Relaxed point defects in LaPt2 (Fd-3m)

Each is one defect in a periodic cell, named by the atoms that it adds and removes. Nearby atoms may have rearranged, and its site needn't be the most stable one. Unless it was free, the lattice is the bulk crystal's, which may come from another functional.

One interstitial B atom (BLa16Pt32), relaxed in r2SCAN with the lattice free:
49
Lattice="-7.805 7.9226 -0.105 0 -7.8177 -7.8176 -15.6101 15.6355 15.6351" pbc="T T T"
La -4.896 -0.923 -4.94
La -8.82 3.037 -4.914
Pt -7.806 0.057 -3.96
Pt -5.856 2.041 -3.971
Pt -1.996 -1.923 -3.94
Pt -3.933 -1.953 -1.957
Pt -5.856 0.047 -1.976
Pt -7.828 2.014 -2.004
Pt -9.786 3.985 -2.03
La -8.82 6.868 -1.083
La -4.931 2.986 -1.031
Pt -7.828 3.958 -0.059
Pt -5.856 5.925 -0.087
Pt -11.788 7.842 -0.042
Pt -2.073 1.726 0.229
La -10.778 4.939 0.922
La -14.639 8.897 0.876
Pt -5.856 3.931 1.908
Pt -7.806 5.915 1.897
Pt -11.788 9.815 1.931
Pt -9.801 7.818 1.954
La -8.82 2.935 2.851
La -12.768 6.895 2.877
Pt -9.801 5.972 3.8
Pt -13.711 9.867 3.827
Pt -3.933 3.911 3.908
La -10.778 8.85 4.833
La -6.831 4.914 4.858
Pt -17.683 12.064 5.526
Pt -11.788 5.948 5.797
Pt -13.711 7.845 5.85
Pt -15.573 9.783 5.765
La -8.82 6.921 6.837
B -17 10.804 6.786
La -12.705 10.804 6.786
Pt -13.711 13.763 7.723
Pt -11.738 7.82 7.816
Pt -9.786 9.805 7.785
Pt -15.573 11.825 7.807
La -18.535 12.744 8.727
La -22.441 16.694 8.714
Pt -13.711 11.74 9.745
Pt -15.654 13.741 9.723
Pt -17.606 15.713 9.695
Pt -11.738 9.774 9.77
Pt -11.788 11.793 11.642
Pt -15.654 15.685 11.667
La -14.639 12.711 12.697
La -18.535 16.681 12.663

One La vacancy (La15Pt32), relaxed in r2SCAN:
47
Lattice="7.823 -7.823 0 7.823 0 -7.823 -15.6461 15.6461 15.6461" pbc="T T T"
Pt 7.783 -0.04 -3.858
La 8.992 -2.934 -2.934
La 4.889 1.169 -2.934
La 6.813 -1.01 -1.01
La 2.593 2.593 -0.637
Pt 7.783 -3.858 -0.04
Pt 3.965 -0.04 -0.04
La 4.889 -2.934 1.169
Pt 3.965 1.996 1.996
Pt 1.996 3.965 1.996
Pt 0.002 5.876 1.953
Pt -1.947 7.825 1.953
La 2.593 -0.637 2.593
La -0.637 2.593 2.593
Pt -3.901 3.922 3.922
Pt -1.966 5.857 3.922
Pt 1.996 1.996 3.965
La 0.787 4.889 4.889
La -2.934 8.61 4.889
Pt 0.002 1.953 5.876
Pt -1.966 3.922 5.857
Pt -3.901 5.857 5.857
Pt -5.87 7.825 5.876
La -4.857 10.789 6.813
La -0.637 7.186 7.186
Pt -1.947 1.953 7.825
Pt -5.87 5.876 7.825
Pt -3.92 7.825 7.825
Pt -2.01 9.819 7.783
Pt -7.821 11.726 7.825
Pt -5.827 13.636 7.783
La -2.934 4.889 8.61
La -6.845 8.801 8.801
Pt -2.01 7.783 9.819
Pt -3.92 9.776 9.776
Pt -5.87 11.726 9.776
Pt -7.863 13.636 9.819
La -4.857 6.813 10.789
La -8.833 10.789 10.789
Pt -7.821 7.825 11.726
Pt -5.87 9.776 11.726
Pt -11.723 11.746 11.746
Pt -9.79 13.679 11.746
Pt -5.827 7.783 13.636
Pt -7.863 9.819 13.636
Pt -9.79 11.746 13.679
Pt -11.723 13.679 13.679
